Relaxed structures: AgMg(110) on Mo2C(111) (ζ-Fe2N structure)

The metal film is strained to fit the substrate, and the learned potential PET-MAD placed it. DFT then relaxed the substrate's upper half and the film's two nearest planes, with the rest of the film rigid.

The strained film alone (28 Ag and 28 Mg atoms), relaxed in r2SCAN+rVV10:
56
Lattice="-3.1715 6.9775 0 -10.868 -6.9775 0 0 0 28.5896" pbc="T T F"
Mg -7.621 -3.072 15.624
Mg -2.491 -1.09 15.643
Mg -6.949 -0.099 15.628
Mg -11.432 0.917 15.587
Mg -6.317 2.9 15.624
Mg -12.071 -2.079 15.653
Mg -1.855 1.907 15.652
Ag -10.161 -4.084 16.012
Ag -5.056 -2.099 16.019
Ag -9.519 -1.073 16.002
Ag -13.979 -0.08 16.015
Ag -4.403 0.897 16.015
Ag -8.872 1.874 16.024
Ag -3.761 3.897 16.014
Ag -7.916 -4.587 18.128
Ag -7.268 -1.596 18.146
Ag -6.623 1.395 18.14
Ag -5.978 4.385 18.148
Ag -12.383 -3.592 18.159
Ag -11.732 -0.599 18.157
Ag -2.161 0.391 18.165
Mg -10.468 -5.587 18.353
Mg -9.823 -2.59 18.359
Mg -4.715 -0.599 18.359
Mg -9.176 0.398 18.363
Mg -4.07 2.387 18.352
Mg -8.532 3.387 18.37
Mg -3.42 5.382 18.358
Ag -10.136 -4.09 20.718
Mg -7.581 -3.094 20.718
Mg -12.045 -2.097 20.718
Ag -5.025 -2.097 20.718
Ag -9.49 -1.1 20.718
Mg -2.47 -1.1 20.718
Ag -13.954 -0.103 20.718
Mg -6.934 -0.103 20.718
Mg -11.399 0.894 20.718
Ag -4.379 0.894 20.718
Ag -8.843 1.89 20.718
Mg -1.824 1.891 20.718
Mg -6.288 2.887 20.718
Ag -3.732 3.884 20.718
Mg -10.459 -5.585 23.043
Ag -7.904 -4.589 23.043
Ag -12.368 -3.592 23.043
Mg -9.813 -2.595 23.043
Ag -7.258 -1.598 23.043
Ag -11.722 -0.601 23.043
Mg -4.702 -0.602 23.043
Mg -9.166 0.395 23.043
Ag -2.147 0.395 23.043
Ag -6.611 1.392 23.043
Mg -4.056 2.389 23.043
Mg -8.52 3.386 23.043
Ag -5.965 4.382 23.043
Mg -3.409 5.379 23.043

The substrate's slab alone (24 C and 48 Mo atoms), relaxed in r2SCAN+rVV10:
72
Lattice="-3.1715 6.9775 0 -10.868 -6.9775 0 0 0 28.5896" pbc="T T F"
Mo -11.291 0.836 5.5
Mo -4.271 0.836 5.5
C -8.293 -1.649 6.086
Mo -8.486 0.463 6.064
Mo -1.466 0.463 6.064
C -9.851 2.102 6.063
C -2.832 2.102 6.063
C -4.445 5.329 6.086
Mo -13.281 -1.49 6.278
Mo -6.261 -1.49 6.278
Mo -10.319 -1.716 6.608
Mo -3.3 -1.716 6.608
C -10.26 -3.76 6.891
Mo -8.18 -3.595 6.91
C -6.412 3.217 6.891
Mo -4.332 3.382 6.91
C -11.796 -0.235 7.039
C -4.777 -0.235 7.039
Mo -8.456 3.144 7.264
Mo -1.437 3.144 7.264
Mo -10.14 -5.774 7.472
Mo -6.292 1.204 7.472
Mo -10.313 0.91 8.03
Mo -3.293 0.91 8.03
Mo -8.18 -0.946 8.271
Mo -4.332 6.031 8.271
Mo -12.301 -1.238 8.809
Mo -5.282 -1.238 8.809
Mo -10.09 -3.168 9.06
Mo -6.242 3.809 9.06
C -10.583 -6.785 9.286
C -12.168 -3.296 9.286
C -5.149 -3.296 9.286
C -6.734 0.193 9.286
Mo -7.227 -3.429 9.51
Mo -3.379 3.549 9.51
Mo -8.13 1.666 9.888
Mo -1.111 1.666 9.888
C -8.68 -2.022 10.085
C -10.227 1.529 10.081
C -3.207 1.529 10.081
C -4.832 4.955 10.085
Mo -9.148 -5.609 10.323
Mo -5.3 1.369 10.323
Mo -10.092 -0.533 10.543
Mo -3.073 -0.533 10.543
Mo -7.218 -0.852 11.07
Mo -3.37 6.125 11.07
Mo -12.102 -2.685 11.32
Mo -5.082 -2.685 11.32
Mo -9.106 -2.999 11.904
Mo -5.258 3.979 11.904
Mo -10.103 2.051 12.103
Mo -3.083 2.051 12.103
C -10.619 -1.545 12.304
C -3.599 -1.545 12.304
Mo -11.063 -5.168 12.451
C -8.977 -5.007 12.481
Mo -7.214 1.809 12.451
C -5.129 1.971 12.481
Mo -12.096 -0.072 12.75
Mo -5.076 -0.072 12.75
Mo -9.135 -0.298 13.08
Mo -2.115 -0.299 13.08
Mo -6.913 -2.247 13.291
C -7.105 -0.141 13.262
C -8.704 3.109 13.29
C -1.684 3.109 13.29
Mo -3.065 4.731 13.291
C -3.257 6.837 13.262
Mo -11.112 -2.607 13.855
Mo -4.092 -2.607 13.855

The strained film alone (28 Ag and 28 Mg atoms), relaxed in r2SCAN+rVV10:
56
Lattice="-3.1715 6.9775 0 -10.868 -6.9775 0 0 0 28.5896" pbc="T T F"
Mg -7.266 -2.721 15.489
Mg -11.73 -1.724 15.489
Mg -2.155 -0.727 15.489
Mg -6.619 0.27 15.489
Mg -11.084 1.266 15.489
Mg -1.509 2.263 15.489
Mg -5.973 3.26 15.489
Ag -10.467 -6.708 15.828
Ag -9.821 -3.718 15.828
Ag -4.71 -1.725 15.828
Ag -9.174 -0.728 15.828
Ag -4.064 1.266 15.828
Ag -8.528 2.263 15.828
Ag -3.417 4.256 15.828
Ag -7.582 -4.22 17.99
Ag -12.046 -3.223 17.99
Ag -6.936 -1.229 17.99
Ag -11.4 -0.232 17.99
Ag -1.825 0.765 17.99
Ag -6.289 1.761 17.99
Ag -5.643 4.752 17.99
Mg -10.136 -5.216 18.174
Mg -5.026 -3.223 18.174
Mg -9.49 -2.226 18.174
Mg -4.379 -0.232 18.174
Mg -8.843 0.764 18.174
Mg -3.733 2.758 18.174
Mg -3.086 5.748 18.174
Ag -10.458 -6.712 20.536
Ag -9.811 -3.721 20.536
Mg -7.256 -2.724 20.536
Mg -11.72 -1.728 20.536
Ag -4.7 -1.728 20.536
Ag -9.165 -0.731 20.536
Mg -2.145 -0.731 20.536
Mg -6.609 0.266 20.536
Mg -11.074 1.263 20.536
Ag -4.054 1.263 20.536
Ag -8.518 2.26 20.536
Mg -1.499 2.26 20.536
Mg -5.963 3.256 20.536
Ag -3.407 4.253 20.536
Mg -10.134 -5.216 22.861
Ag -7.579 -4.22 22.861
Ag -12.043 -3.223 22.861
Mg -5.024 -3.223 22.861
Mg -9.488 -2.226 22.861
Ag -6.933 -1.229 22.861
Ag -11.397 -0.232 22.861
Mg -4.377 -0.232 22.861
Mg -8.841 0.764 22.861
Ag -1.822 0.764 22.861
Ag -6.286 1.761 22.861
Mg -3.731 2.758 22.861
Ag -5.64 4.751 22.861
Mg -3.084 5.748 22.861
